Relaxed structures from a DFT study of these cases:
- Mo(CO)6 adsorbed on a full inhibitor layer of benzotriazole (bound by benzotriazole → C6H5N3*; 2.0 per nm²) on bare W(110)
- the reaction Mo(CO)6 → Mo(CO)5* + CO* at a full inhibitor layer of benzotriazole (bound by benzotriazole → C6H5N3*; 2.0 per nm²) on bare W(110)
- the reaction [C6H5N3]* + Mo(CO)6 → [C6H5N3]Mo(CO)5* + CO at a full inhibitor layer of benzotriazole (bound by benzotriazole → C6H5N3*; 2.0 per nm²) on bare W(110)
- Mo(CO)6 adsorbed on a full inhibitor layer of benzotriazole (bound by benzotriazole → C6H5N3*; 2.0 per nm²), less one molecule per cell, on bare W(110)
- the reaction Mo(CO)6 → Mo(CO)5* + CO* at a full inhibitor layer of benzotriazole (bound by benzotriazole → C6H5N3*; 2.0 per nm²), less one molecule per cell, on bare W(110)

They can include metastable forms and reference structures, such as a clean host or a free molecule. Learned potentials proposed many of the starting structures, and made any amorphous part.

A slab (C24H15MoN9O6W84), relaxed in r2SCAN+rVV10 with the first 42 atoms held:
139
Lattice="12.9382 0 0 -5.9863 11.47 0 0 0 27.5" pbc="T T F"
W 3.862 0.273 6
W 11.586 0.819 6
W 6.373 1.365 6
W 1.159 1.912 6
W 8.883 2.458 6
W 3.669 3.004 6
W -1.545 3.55 6
W 6.179 4.096 6
W 0.965 4.643 6
W 8.69 5.189 6
W 3.476 5.735 6
W -1.738 6.281 6
W 5.986 6.827 6
W 0.772 7.374 6
W 8.497 7.92 6
W 3.283 8.466 6
W -1.931 9.012 6
W 5.793 9.558 6
W 0.579 10.104 6
W -4.635 10.651 6
W 3.09 11.197 6
W 0 0 8.235
W 7.724 0.546 8.235
W 2.51 1.092 8.235
W 10.235 1.639 8.235
W 5.021 2.185 8.235
W -0.193 2.731 8.235
W 7.531 3.277 8.235
W 2.317 3.823 8.235
W 10.042 4.37 8.235
W 4.828 4.916 8.235
W -0.386 5.462 8.235
W 7.338 6.008 8.235
W 2.124 6.554 8.235
W -3.09 7.101 8.235
W 4.635 7.647 8.235
W -0.579 8.193 8.235
W 7.145 8.739 8.235
W 1.931 9.285 8.235
W -3.283 9.832 8.235
W 4.441 10.378 8.235
W -0.772 10.924 8.235
W 3.664 2.976 10.445
W -1.738 6.308 10.441
W 3.851 0.274 10.495
W 11.59 0.803 10.481
W 6.343 1.375 10.461
W 1.163 1.92 10.482
W 8.89 2.444 10.469
W -1.544 3.532 10.476
W 6.173 4.092 10.474
W 0.982 4.648 10.479
W 8.699 5.186 10.466
W 3.488 5.727 10.46
W 5.982 6.836 10.471
W 0.763 7.369 10.492
W 8.522 7.908 10.457
W 3.274 8.473 10.489
W -1.925 9.01 10.487
W 5.765 9.551 10.459
W 0.566 10.089 10.484
W -4.63 10.661 10.462
W 3.115 11.2 10.457
W 7.716 0.479 12.504
W 7.161 8.805 12.499
W 0.016 0.033 12.621
W 10.041 4.437 12.61
W 4.815 4.836 12.609
W -0.477 5.371 12.613
W 2.5 1.145 12.674
W -0.209 2.701 12.66
W 7.568 3.264 12.701
W 2.334 3.86 12.672
W 7.303 6.011 12.703
W 2.146 6.552 12.709
W -3.168 7.143 12.728
W -0.585 8.133 12.73
W 1.912 9.302 12.68
W 10.274 1.611 12.813
W 5.096 2.16 12.755
W 4.619 7.637 12.781
W -3.271 9.843 12.762
W 4.431 10.363 12.817
W -0.803 10.906 12.76
N 9.388 3.045 13.941
N 1.207 7.863 13.938
N 5.476 6.216 13.963
N 1.849 5.187 14.344
N 9.631 0.336 14.44
N 5.273 8.953 14.41
C 7.601 9.91 14.521
C 6.699 8.763 14.64
C 1.338 10.86 14.565
C 8.205 0.543 14.651
C 7.564 1.835 14.721
N 8.205 3.074 14.707
H 0.278 3.156 14.682
C 0.473 5.315 14.725
N 6.675 6.217 14.703
C 7.324 7.458 14.706
C -0.311 4.109 14.83
H 7.123 10.884 14.784
O 2.273 1.32 14.864
C 6.103 1.975 14.907
C 8.781 7.297 14.887
N 0.265 7.817 14.928
C -3.337 8.466 14.911
C -3.896 9.803 14.859
H 1.834 9.925 14.875
C -0.104 10.942 14.876
C 5.308 0.789 14.965
H 2.488 5.344 15.122
H 10.167 0.434 15.301
C -0.091 6.531 15.295
H 4.734 8.852 15.269
H -2.352 8.381 15.35
H 4.352 0.86 15.455
H 5.8 2.839 15.489
H 9.084 6.425 15.456
H -0.527 10.141 15.472
H -3.458 10.533 15.529
C -1.389 4.05 15.744
H 11.004 3.126 15.866
C 2.069 1.356 16.006
C -1.094 6.388 16.27
C -1.712 5.168 16.498
H -1.397 7.271 16.819
O 11.527 0.915 17.213
H -2.497 5.096 17.242
C -0.333 1.166 17.505
O 1.5 4.676 17.632
C 1.498 3.542 17.753
Mo 1.634 1.494 17.982
C -4.128 10.934 18.221
C 3.639 1.724 18.395
O -3.993 9.808 18.355
O 4.758 1.835 18.589
C 1.147 1.69 19.975
O 0.868 1.808 21.076

A slab (C24H15MoN9O6W84), relaxed in r2SCAN+rVV10 with the first 42 atoms held:
139
Lattice="12.9382 0 0 -5.9863 11.47 0 0 0 27.5" pbc="T T F"
W 3.862 0.273 6
W 11.586 0.819 6
W 6.373 1.365 6
W 1.159 1.912 6
W 8.883 2.458 6
W 3.669 3.004 6
W -1.545 3.55 6
W 6.179 4.096 6
W 0.965 4.643 6
W 8.69 5.189 6
W 3.476 5.735 6
W -1.738 6.281 6
W 5.986 6.827 6
W 0.772 7.374 6
W 8.497 7.92 6
W 3.283 8.466 6
W -1.931 9.012 6
W 5.793 9.558 6
W 0.579 10.104 6
W -4.635 10.651 6
W 3.09 11.197 6
W 0 0 8.235
W 7.724 0.546 8.235
W 2.51 1.092 8.235
W 10.235 1.639 8.235
W 5.021 2.185 8.235
W -0.193 2.731 8.235
W 7.531 3.277 8.235
W 2.317 3.823 8.235
W 10.042 4.37 8.235
W 4.828 4.916 8.235
W -0.386 5.462 8.235
W 7.338 6.008 8.235
W 2.124 6.554 8.235
W -3.09 7.101 8.235
W 4.635 7.647 8.235
W -0.579 8.193 8.235
W 7.145 8.739 8.235
W 1.931 9.285 8.235
W -3.283 9.832 8.235
W 4.441 10.378 8.235
W -0.772 10.924 8.235
W 3.671 2.988 10.435
W -1.738 6.306 10.448
W 3.851 0.276 10.482
W 11.592 0.804 10.49
W 6.345 1.375 10.458
W 1.165 1.918 10.485
W 8.892 2.446 10.47
W -1.542 3.529 10.482
W 6.173 4.094 10.474
W 0.981 4.644 10.487
W 8.702 5.187 10.469
W 3.486 5.726 10.462
W 5.981 6.838 10.47
W 0.762 7.366 10.493
W 8.523 7.906 10.459
W 3.272 8.474 10.485
W -1.925 9.006 10.487
W 5.762 9.555 10.461
W 0.565 10.088 10.482
W -4.638 10.651 10.455
W 3.115 11.203 10.457
W 7.708 0.483 12.503
W 7.158 8.809 12.497
W 0.04 0.036 12.64
W 2.533 1.116 12.602
W 10.038 4.439 12.616
W 4.82 4.843 12.611
W -0.478 5.36 12.623
W -0.194 2.69 12.69
W 7.564 3.269 12.696
W 2.346 3.831 12.681
W 7.299 6.016 12.705
W 2.151 6.548 12.702
W -3.173 7.151 12.745
W -0.587 8.125 12.733
W 1.909 9.301 12.675
W 10.265 1.616 12.819
W 5.084 2.164 12.751
W 4.615 7.641 12.778
W -3.271 9.853 12.752
W 4.421 10.371 12.813
W -0.812 10.913 12.762
N 9.37 3.049 13.949
N 1.21 7.86 13.93
N 5.481 6.228 13.968
N 1.855 5.187 14.324
N 9.595 0.338 14.442
N 5.257 8.966 14.397
C 7.563 9.944 14.502
C 6.68 8.787 14.637
C 1.292 10.869 14.569
C 8.167 0.546 14.652
C 7.528 1.841 14.713
H 0.325 3.145 14.714
N 8.177 3.078 14.705
C 0.487 5.304 14.736
N 6.686 6.242 14.708
C 7.323 7.492 14.704
H 7.072 10.918 14.758
C 5.249 0.807 14.936
C 6.063 1.986 14.893
C -0.277 4.09 14.864
C 8.786 7.357 14.891
N 0.258 7.812 14.914
C -3.355 8.55 14.932
C -3.939 9.872 14.863
H 1.777 9.929 14.88
C -0.155 10.953 14.871
H 2.511 5.317 15.093
H 4.709 8.86 15.249
H 10.13 0.434 15.305
C -0.088 6.523 15.287
H 4.273 0.892 15.395
H -2.369 8.48 15.371
H 5.761 2.853 15.472
H 9.097 6.502 15.481
H -0.576 10.16 15.479
H -3.532 10.647 15.504
C -1.351 4.026 15.777
H 11.063 3.091 15.919
O 2.648 2.627 16.303
C -1.1 6.379 16.255
O 3.259 7.545 16.386
C -1.696 5.153 16.508
H -1.423 7.268 16.783
C 3.006 3.508 16.937
C 3.382 6.585 16.998
H -2.481 5.084 17.252
O 6.697 4.625 17.509
C 5.588 4.759 17.728
Mo 3.596 4.976 18.255
C 1.635 5.188 18.82
O 0.55 5.298 19.156
C 3.834 3.485 19.644
C 4.144 6.312 19.71
O 3.964 2.669 20.432
O 4.443 7.042 20.535

A slab (C24H15MoN9O6W84), relaxed in r2SCAN+rVV10 with the first 42 atoms held:
139
Lattice="12.9382 0 0 -5.9863 11.47 0 0 0 27.5" pbc="T T F"
W 3.862 0.273 6
W 11.586 0.819 6
W 6.373 1.365 6
W 1.159 1.912 6
W 8.883 2.458 6
W 3.669 3.004 6
W -1.545 3.55 6
W 6.179 4.096 6
W 0.965 4.643 6
W 8.69 5.189 6
W 3.476 5.735 6
W -1.738 6.281 6
W 5.986 6.827 6
W 0.772 7.374 6
W 8.497 7.92 6
W 3.283 8.466 6
W -1.931 9.012 6
W 5.793 9.558 6
W 0.579 10.104 6
W -4.635 10.651 6
W 3.09 11.197 6
W 0 0 8.235
W 7.724 0.546 8.235
W 2.51 1.092 8.235
W 10.235 1.639 8.235
W 5.021 2.185 8.235
W -0.193 2.731 8.235
W 7.531 3.277 8.235
W 2.317 3.823 8.235
W 10.042 4.37 8.235
W 4.828 4.916 8.235
W -0.386 5.462 8.235
W 7.338 6.008 8.235
W 2.124 6.554 8.235
W -3.09 7.101 8.235
W 4.635 7.647 8.235
W -0.579 8.193 8.235
W 7.145 8.739 8.235
W 1.931 9.285 8.235
W -3.283 9.832 8.235
W 4.441 10.378 8.235
W -0.772 10.924 8.235
W 6.358 1.372 10.448
W 3.669 2.986 10.438
W -1.743 6.312 10.444
W 3.852 0.284 10.496
W 11.594 0.8 10.483
W 1.164 1.922 10.487
W 8.892 2.447 10.467
W -1.545 3.531 10.475
W 6.169 4.085 10.49
W 0.966 4.663 10.461
W 8.7 5.188 10.469
W 3.484 5.727 10.464
W 5.975 6.826 10.478
W 0.763 7.368 10.488
W 8.521 7.904 10.461
W 3.274 8.473 10.485
W -1.925 9.008 10.481
W 5.764 9.551 10.459
W 0.568 10.088 10.484
W -4.631 10.658 10.463
W 3.119 11.201 10.456
W 7.724 0.484 12.497
W 7.155 8.806 12.49
W 0.048 0.045 12.633
W 10.044 4.445 12.615
W 4.814 4.844 12.638
W -0.481 5.367 12.593
W 2.538 1.133 12.686
W -0.209 2.684 12.671
W 7.578 3.27 12.71
W 2.297 3.851 12.669
W 7.295 6.009 12.712
W 2.151 6.562 12.717
W -0.589 8.13 12.735
W 1.917 9.312 12.673
W -3.254 9.871 12.741
W 10.278 1.613 12.803
W 5.103 2.131 12.796
W -3.178 7.154 12.752
W 4.619 7.627 12.789
W 4.432 10.361 12.812
W -0.801 10.892 12.751
N 9.396 3.043 13.942
N 1.197 7.867 13.928
N 5.5 6.229 13.98
C 3.495 2.842 14.102
N 1.806 5.212 14.321
N 9.676 0.334 14.436
N 5.244 8.957 14.405
C 7.535 9.958 14.483
C 8.252 0.531 14.648
C 6.669 8.79 14.628
C 1.4 10.837 14.551
C 7.595 1.811 14.73
N 8.217 3.058 14.713
H 0.275 3.169 14.73
C 0.434 5.326 14.719
N 6.706 6.25 14.713
C 7.329 7.506 14.706
H 7.026 10.921 14.743
C -3.971 9.909 14.849
C 6.133 1.926 14.908
C -0.318 4.111 14.882
C 8.795 7.393 14.886
N 0.22 7.829 14.889
C -3.365 8.601 14.929
H 1.916 9.911 14.857
C -0.041 10.894 14.864
C 5.356 0.724 14.954
H 2.445 5.23 15.117
H 10.22 0.439 15.293
C -0.145 6.544 15.257
H 4.711 8.871 15.269
H 4.376 0.796 15.399
O 3.419 2.84 15.352
H -2.384 8.554 15.38
H -0.457 10.083 15.449
H 5.808 2.768 15.508
H 9.115 6.554 15.495
H -3.58 10.695 15.484
C -1.401 4.055 15.777
H 11.034 3.115 15.949
C -1.167 6.416 16.216
C -1.763 5.196 16.482
O -0.161 1.045 16.624
H -1.474 7.307 16.748
C 0.857 1.556 16.806
H -2.545 5.133 17.23
Mo 2.624 2.371 17.383
C 3.39 0.489 17.565
C 1.829 4.252 17.564
O 1.403 5.289 17.805
O -2.208 10.906 17.809
C 4.393 3.095 18.163
O 5.349 3.463 18.667
C 1.98 2.08 19.211
O 1.585 1.908 20.28

A slab (C24H15MoN9O6W84), relaxed in r2SCAN+rVV10 with the first 42 atoms held:
139
Lattice="12.9382 0 0 -5.9863 11.47 0 0 0 27.5" pbc="T T F"
W 3.862 0.273 6
W 11.586 0.819 6
W 6.373 1.365 6
W 1.159 1.912 6
W 8.883 2.458 6
W 3.669 3.004 6
W -1.545 3.55 6
W 6.179 4.096 6
W 0.965 4.643 6
W 8.69 5.189 6
W 3.476 5.735 6
W -1.738 6.281 6
W 5.986 6.827 6
W 0.772 7.374 6
W 8.497 7.92 6
W 3.283 8.466 6
W -1.931 9.012 6
W 5.793 9.558 6
W 0.579 10.104 6
W -4.635 10.651 6
W 3.09 11.197 6
W 0 0 8.235
W 7.724 0.546 8.235
W 2.51 1.092 8.235
W 10.235 1.639 8.235
W 5.021 2.185 8.235
W -0.193 2.731 8.235
W 7.531 3.277 8.235
W 2.317 3.823 8.235
W 10.042 4.37 8.235
W 4.828 4.916 8.235
W -0.386 5.462 8.235
W 7.338 6.008 8.235
W 2.124 6.554 8.235
W -3.09 7.101 8.235
W 4.635 7.647 8.235
W -0.579 8.193 8.235
W 7.145 8.739 8.235
W 1.931 9.285 8.235
W -3.283 9.832 8.235
W 4.441 10.378 8.235
W -0.772 10.924 8.235
W 6.36 1.369 10.444
W 3.67 2.987 10.437
W -1.743 6.312 10.445
W 3.853 0.286 10.504
W 11.595 0.8 10.486
W 1.167 1.921 10.49
W 8.894 2.446 10.466
W -1.545 3.528 10.473
W 6.17 4.085 10.49
W 0.962 4.661 10.46
W 8.701 5.188 10.468
W 3.482 5.726 10.463
W 5.974 6.826 10.477
W 0.762 7.368 10.489
W 8.521 7.906 10.461
W 3.273 8.474 10.482
W -1.926 9.009 10.483
W 5.765 9.551 10.46
W 0.567 10.086 10.482
W -4.629 10.659 10.465
W 3.12 11.199 10.456
W 7.718 0.482 12.493
W 7.156 8.807 12.491
W 0.053 0.046 12.636
W 10.043 4.441 12.615
W 4.809 4.841 12.643
W -0.489 5.363 12.59
W 2.549 1.146 12.693
W -0.21 2.683 12.679
W 7.583 3.272 12.705
W 2.287 3.849 12.666
W 7.297 6.009 12.712
W 2.148 6.567 12.708
W -0.591 8.131 12.735
W 1.913 9.308 12.675
W -3.256 9.872 12.75
W 10.275 1.606 12.805
W 5.111 2.138 12.797
W -3.18 7.153 12.751
W 4.619 7.631 12.782
W 4.428 10.357 12.812
W -0.799 10.887 12.76
N 9.392 3.035 13.939
N 1.19 7.862 13.927
N 5.498 6.233 13.971
C 3.671 3.087 14.09
N 1.772 5.208 14.291
N 9.658 0.318 14.433
N 5.254 8.961 14.397
C 7.553 9.953 14.489
C 1.364 10.835 14.55
C 8.234 0.518 14.643
C 6.677 8.79 14.631
C 7.59 1.801 14.725
N 8.212 3.048 14.709
H 0.253 3.162 14.738
C 0.413 5.32 14.722
N 6.698 6.251 14.71
C 7.328 7.503 14.707
H 7.053 10.923 14.745
C 6.133 1.922 14.906
C -0.34 4.108 14.882
C 8.792 7.377 14.886
N 0.218 7.825 14.893
C -3.355 8.577 14.919
C -3.951 9.895 14.857
H 1.87 9.901 14.852
C -0.075 10.904 14.882
C 5.334 0.741 14.986
H 2.421 5.199 15.083
H 4.712 8.829 15.25
H 10.193 0.408 15.296
O 3.613 3.173 15.343
C -0.148 6.541 15.268
H 4.36 0.835 15.449
H -2.373 8.516 15.365
H 5.822 2.785 15.48
H 9.105 6.534 15.494
H -0.487 10.088 15.464
H -3.558 10.662 15.516
C -1.43 4.059 15.77
H 10.993 3.124 15.937
C -1.164 6.412 16.233
C -1.779 5.197 16.484
O 3.644 7.292 16.498
C 3.723 6.156 16.687
H -1.467 7.302 16.77
H -2.562 5.136 17.23
Mo 3.899 4.23 17.295
C 5.947 4.458 17.251
O 7.062 4.63 17.44
C 1.904 4.098 17.722
C 4.171 2.364 18.128
O 0.826 4.063 18.112
O 4.34 1.362 18.652
C 4.06 5.011 19.083
O 4.156 5.48 20.132

A slab (C24H15MoN9O6W84), relaxed in r2SCAN+rVV10 with the first 42 atoms held:
139
Lattice="12.9382 0 0 -5.9863 11.47 0 0 0 27.5" pbc="T T F"
W 3.862 0.273 6
W 11.586 0.819 6
W 6.373 1.365 6
W 1.159 1.912 6
W 8.883 2.458 6
W 3.669 3.004 6
W -1.545 3.55 6
W 6.179 4.096 6
W 0.965 4.643 6
W 8.69 5.189 6
W 3.476 5.735 6
W -1.738 6.281 6
W 5.986 6.827 6
W 0.772 7.374 6
W 8.497 7.92 6
W 3.283 8.466 6
W -1.931 9.012 6
W 5.793 9.558 6
W 0.579 10.104 6
W -4.635 10.651 6
W 3.09 11.197 6
W 0 0 8.235
W 7.724 0.546 8.235
W 2.51 1.092 8.235
W 10.235 1.639 8.235
W 5.021 2.185 8.235
W -0.193 2.731 8.235
W 7.531 3.277 8.235
W 2.317 3.823 8.235
W 10.042 4.37 8.235
W 4.828 4.916 8.235
W -0.386 5.462 8.235
W 7.338 6.008 8.235
W 2.124 6.554 8.235
W -3.09 7.101 8.235
W 4.635 7.647 8.235
W -0.579 8.193 8.235
W 7.145 8.739 8.235
W 1.931 9.285 8.235
W -3.283 9.832 8.235
W 4.441 10.378 8.235
W -0.772 10.924 8.235
W 3.662 2.974 10.443
W -1.737 6.306 10.444
W 3.868 0.262 10.465
W 11.59 0.802 10.48
W 6.344 1.378 10.46
W 1.148 1.929 10.467
W 8.889 2.445 10.466
W -1.547 3.534 10.479
W 6.169 4.093 10.472
W 0.985 4.65 10.488
W 8.696 5.189 10.473
W 3.489 5.723 10.466
W 5.986 6.837 10.477
W 0.767 7.367 10.495
W 8.522 7.91 10.46
W 3.277 8.472 10.488
W -1.926 9.009 10.485
W 5.769 9.554 10.464
W 0.572 10.084 10.484
W -4.63 10.665 10.464
W 3.116 11.2 10.456
W 7.707 0.478 12.497
W 7.171 8.811 12.508
W 0.02 0.043 12.641
W 10.04 4.437 12.615
W 4.814 4.83 12.615
W -0.48 5.371 12.622
W 2.489 1.161 12.666
W -0.223 2.705 12.651
W 7.562 3.268 12.695
W 2.334 3.855 12.702
W 7.301 6.003 12.708
W 2.152 6.553 12.718
W -3.165 7.152 12.726
W -0.586 8.136 12.732
W 1.913 9.303 12.682
W -0.804 10.901 12.748
W 10.268 1.612 12.813
W 5.089 2.163 12.759
W 4.621 7.64 12.781
W -3.267 9.851 12.774
W 4.433 10.369 12.808
N 9.376 3.045 13.942
N 5.488 6.23 13.948
N 1.198 7.859 13.933
N 1.82 5.196 14.341
N 9.621 0.331 14.437
N 5.285 8.976 14.388
C 7.607 9.937 14.534
C 8.194 0.536 14.642
C 2.146 1.481 14.604
C 6.707 8.796 14.645
C 1.322 10.856 14.557
C 7.547 1.825 14.709
N 8.181 3.066 14.687
C 7.338 7.495 14.668
H 0.247 3.159 14.765
C 0.451 5.316 14.755
N 6.656 6.25 14.766
H 7.134 10.912 14.8
C 6.09 1.955 14.914
C -0.31 4.11 14.922
C 8.795 7.322 14.852
N 0.246 7.824 14.915
C -3.33 8.497 14.918
C -3.896 9.826 14.881
H 1.819 9.919 14.864
C -0.117 10.939 14.888
C 5.3 0.776 15.019
H 2.465 5.279 15.125
H 4.736 8.91 15.243
H 10.15 0.418 15.305
C -0.112 6.542 15.297
H 9.093 6.454 15.43
H -2.349 8.408 15.362
H 4.33 0.861 15.486
H 5.793 2.831 15.476
H -0.538 10.12 15.458
H -3.461 10.58 15.525
O 1.96 1.582 15.753
C -1.399 4.068 15.812
H 11.019 3.135 15.979
C -1.12 6.419 16.273
O 3.699 4.019 16.549
C -1.735 5.207 16.532
C 4.688 4.597 16.658
H -1.414 7.31 16.815
Mo 6.317 5.741 17.067
C 5.038 7.304 17.149
C 7.584 4.127 17.317
H -2.506 5.15 17.292
O 4.281 8.163 17.29
O 8.248 3.265 17.673
C 7.827 6.981 17.688
O 8.629 7.671 18.129
C 5.893 5.464 18.965
O 5.637 5.306 20.076

A slab (C23H15MoN9O5W84), relaxed in r2SCAN+rVV10 with the first 42 atoms held:
137
Lattice="12.9382 0 0 -5.9863 11.47 0 0 0 27.5" pbc="T T F"
W 3.862 0.273 6
W 11.586 0.819 6
W 6.373 1.365 6
W 1.159 1.912 6
W 8.883 2.458 6
W 3.669 3.004 6
W -1.545 3.55 6
W 6.179 4.096 6
W 0.965 4.643 6
W 8.69 5.189 6
W 3.476 5.735 6
W -1.738 6.281 6
W 5.986 6.827 6
W 0.772 7.374 6
W 8.497 7.92 6
W 3.283 8.466 6
W -1.931 9.012 6
W 5.793 9.558 6
W 0.579 10.104 6
W -4.635 10.651 6
W 3.09 11.197 6
W 0 0 8.235
W 7.724 0.546 8.235
W 2.51 1.092 8.235
W 10.235 1.639 8.235
W 5.021 2.185 8.235
W -0.193 2.731 8.235
W 7.531 3.277 8.235
W 2.317 3.823 8.235
W 10.042 4.37 8.235
W 4.828 4.916 8.235
W -0.386 5.462 8.235
W 7.338 6.008 8.235
W 2.124 6.554 8.235
W -3.09 7.101 8.235
W 4.635 7.647 8.235
W -0.579 8.193 8.235
W 7.145 8.739 8.235
W 1.931 9.285 8.235
W -3.283 9.832 8.235
W 4.441 10.378 8.235
W -0.772 10.924 8.235
W 3.669 2.987 10.436
W -1.738 6.306 10.445
W 3.851 0.276 10.481
W 11.593 0.805 10.487
W 6.345 1.375 10.456
W 1.166 1.92 10.486
W 8.891 2.446 10.467
W -1.543 3.532 10.481
W 6.171 4.094 10.473
W 0.983 4.645 10.489
W 8.697 5.189 10.475
W 3.487 5.725 10.467
W 5.983 6.838 10.475
W 0.764 7.365 10.494
W 8.521 7.907 10.461
W 3.273 8.473 10.485
W -1.924 9.007 10.484
W 5.764 9.555 10.463
W 0.566 10.087 10.481
W -4.638 10.651 10.455
W 3.116 11.202 10.454
W 7.711 0.482 12.498
W 7.16 8.807 12.506
W 0.041 0.04 12.635
W 2.537 1.117 12.604
W 10.04 4.44 12.615
W 4.82 4.836 12.614
W -0.48 5.365 12.62
W 5.083 2.163 12.747
W -0.195 2.694 12.686
W 7.562 3.267 12.693
W 2.343 3.833 12.695
W 7.297 6.008 12.711
W 2.151 6.546 12.712
W -3.171 7.157 12.739
W -0.587 8.128 12.734
W 1.91 9.3 12.675
W -3.266 9.855 12.749
W 10.27 1.614 12.815
W 4.615 7.644 12.778
W 4.423 10.374 12.805
W -0.809 10.913 12.762
N 9.378 3.049 13.943
N 5.489 6.242 13.946
N 1.206 7.861 13.93
N 1.832 5.19 14.335
N 9.606 0.333 14.437
N 5.259 8.984 14.387
C 7.563 9.969 14.5
C 8.178 0.539 14.645
C 6.681 8.817 14.645
C 1.299 10.865 14.565
C 7.539 1.831 14.699
N 8.181 3.072 14.686
H 0.294 3.153 14.739
C 0.461 5.311 14.739
C 7.329 7.526 14.671
N 6.657 6.271 14.768
H 7.072 10.945 14.753
C 5.259 0.806 14.934
C 6.079 1.978 14.878
C -0.301 4.099 14.886
C 8.792 7.379 14.853
N 0.238 7.82 14.898
C -3.348 8.575 14.906
C -3.939 9.896 14.859
H 1.783 9.926 14.88
C -0.147 10.951 14.87
H 2.475 5.295 15.118
H 4.707 8.918 15.24
H 10.136 0.42 15.304
C -0.117 6.534 15.274
H 4.289 0.904 15.407
H -2.371 8.503 15.361
H 5.789 2.844 15.458
H 9.101 6.534 15.461
H -0.567 10.161 15.482
H -3.532 10.661 15.511
C -1.382 4.045 15.787
H 11.037 3.11 15.947
C -1.132 6.402 16.242
C -1.73 5.182 16.506
O 3.707 3.895 16.583
C 4.671 4.521 16.66
H -1.445 7.293 16.772
Mo 6.255 5.737 17.046
C 4.907 7.242 17.095
O 4.111 8.068 17.216
C 7.576 4.169 17.314
H -2.505 5.118 17.26
O 8.265 3.329 17.676
C 7.7 7.043 17.687
O 8.458 7.775 18.137
C 5.821 5.456 18.94
O 5.56 5.298 20.051

A slab (C18H10MoN6O6W84), relaxed in r2SCAN+rVV10 with the first 42 atoms held:
125
Lattice="12.9382 0 0 -5.9863 11.47 0 0 0 27.5" pbc="T T F"
W 3.862 0.273 6
W 11.586 0.819 6
W 6.373 1.365 6
W 1.159 1.912 6
W 8.883 2.458 6
W 3.669 3.004 6
W -1.545 3.55 6
W 6.179 4.096 6
W 0.965 4.643 6
W 8.69 5.189 6
W 3.476 5.735 6
W -1.738 6.281 6
W 5.986 6.827 6
W 0.772 7.374 6
W 8.497 7.92 6
W 3.283 8.466 6
W -1.931 9.012 6
W 5.793 9.558 6
W 0.579 10.104 6
W -4.635 10.651 6
W 3.09 11.197 6
W 0 0 8.235
W 7.724 0.546 8.235
W 2.51 1.092 8.235
W 10.235 1.639 8.235
W 5.021 2.185 8.235
W -0.193 2.731 8.235
W 7.531 3.277 8.235
W 2.317 3.823 8.235
W 10.042 4.37 8.235
W 4.828 4.916 8.235
W -0.386 5.462 8.235
W 7.338 6.008 8.235
W 2.124 6.554 8.235
W -3.09 7.101 8.235
W 4.635 7.647 8.235
W -0.579 8.193 8.235
W 7.145 8.739 8.235
W 1.931 9.285 8.235
W -3.283 9.832 8.235
W 4.441 10.378 8.235
W -0.772 10.924 8.235
W 3.85 0.284 10.487
W 11.596 0.807 10.483
W 6.343 1.387 10.464
W 1.16 1.911 10.478
W 8.896 2.451 10.475
W 3.66 3.001 10.455
W -1.541 3.533 10.495
W 6.161 4.103 10.488
W 0.96 4.634 10.47
W 8.709 5.184 10.488
W 3.471 5.752 10.491
W -1.729 6.284 10.455
W 5.973 6.835 10.475
W 0.778 7.373 10.479
W 8.526 7.898 10.463
W 3.276 8.488 10.48
W -1.92 9.005 10.484
W 5.762 9.549 10.458
W 0.576 10.111 10.457
W -4.63 10.645 10.455
W 3.119 11.203 10.461
W 7.71 0.485 12.494
W 7.156 8.794 12.49
W 0.049 0.038 12.615
W 2.549 1.109 12.615
W 2.359 3.828 12.622
W -0.424 5.486 12.62
W 2.094 6.547 12.628
W -0.611 8.181 12.615
W 1.889 9.237 12.637
W -0.172 2.737 12.694
W 7.576 3.277 12.712
W 10.075 4.447 12.653
W 4.791 4.846 12.659
W 7.293 6.009 12.713
W 10.272 1.621 12.8
W 5.087 2.168 12.778
W -3.155 7.124 12.782
W 4.577 7.658 12.824
W -3.262 9.855 12.763
W 4.443 10.376 12.801
W -0.792 10.903 12.768
N 9.395 3.039 13.972
N 5.493 6.25 13.97
N 9.606 0.308 14.409
N 5.261 8.979 14.41
C 7.58 9.947 14.482
C 1.3 10.815 14.5
C 8.181 0.497 14.635
C 6.688 8.794 14.628
C 7.546 1.794 14.71
N 8.188 3.038 14.709
N 6.692 6.255 14.713
C 7.329 7.501 14.711
H 7.09 10.924 14.732
H 1.784 9.841 14.762
C 5.272 0.752 14.939
C 6.083 1.938 14.895
O -0.262 2.795 14.946
C 8.793 7.363 14.895
C -3.339 8.554 14.934
C -3.925 9.88 14.866
C -0.134 10.893 14.872
H 10.141 0.39 15.274
H 4.735 8.913 15.28
H 4.305 0.834 15.421
H -2.37 8.477 15.414
H 5.787 2.789 15.5
H 9.091 6.518 15.507
H -0.534 10.126 15.526
H -3.532 10.649 15.523
C -0.428 2.503 16.05
O 5.541 10.383 17.218
C 5.823 11.466 17.458
O 2.435 1.087 17.862
C 1.338 1.395 17.938
C 10.282 2.402 17.908
O 9.17 2.642 17.851
Mo -0.647 1.917 17.977
C -0.179 3.827 18.607
O 0.078 4.877 18.967
C 12.132 1.341 19.953
O 12.054 1.022 21.045
